Relaxed structures: Im-3m K(110) on Fm-3m K2S(110)

2 cells of K(110) on 1 of K2S(110), with [001] along [1-10]; the film is strained by −1.8% and −1.8% in the plane and +1.0% along its normal. The learned potential PET-MAD placed the film on the substrate, for up to three pairs of terminations. DFT then relaxed up to 6 Å on each side of the interface, with the rest of the substrate held and the rest of the film rigid, and the same atoms of each slab alone.

The interface (K22S7), relaxed in r2SCAN+rVV10:
29
Lattice="5.2082 0 0 0 7.3655 0 0 0 44.8" pbc="T T F"
K 2.602 1.71 7.055
K 2.602 5.657 7.054
S 5.204 7.364 7.223
S 2.598 3.683 9.57
K 5.205 1.86 9.683
K 5.205 5.505 9.687
S 0 0 12.234
K 2.604 1.841 12.234
K 2.604 5.524 12.234
K 0 1.841 14.838
S 2.604 3.683 14.838
K 0 5.524 14.838
S 0 0 17.443
K 2.604 1.841 17.443
K 2.604 5.524 17.443
K -0.001 1.863 20.006
S 2.603 3.683 20.042
K 5.206 5.503 20.006
S 5.206 7.364 22.503
K 2.601 1.782 22.605
K 2.603 5.58 22.607
K 5.196 7.341 25.563
K 2.585 3.632 26.865
K 2.556 7.164 29.952
K 5.162 3.448 30.508
K 2.538 3.211 34.088
K 5.142 6.893 34.088
K 5.143 3.209 37.868
K 2.539 6.892 37.868

The strained slab of Im-3m K(110) alone (K8), relaxed in r2SCAN+rVV10:
8
Lattice="5.2082 0 0 0 7.3655 0 0 0 25.6" pbc="T T F"
K 2.558 3.529 7.148
K 5.17 7.213 7.175
K 5.14 3.196 10.927
K 2.533 6.881 10.946
K 2.528 3.183 14.672
K 5.132 6.866 14.672
K 5.133 3.182 18.452
K 2.529 6.864 18.452
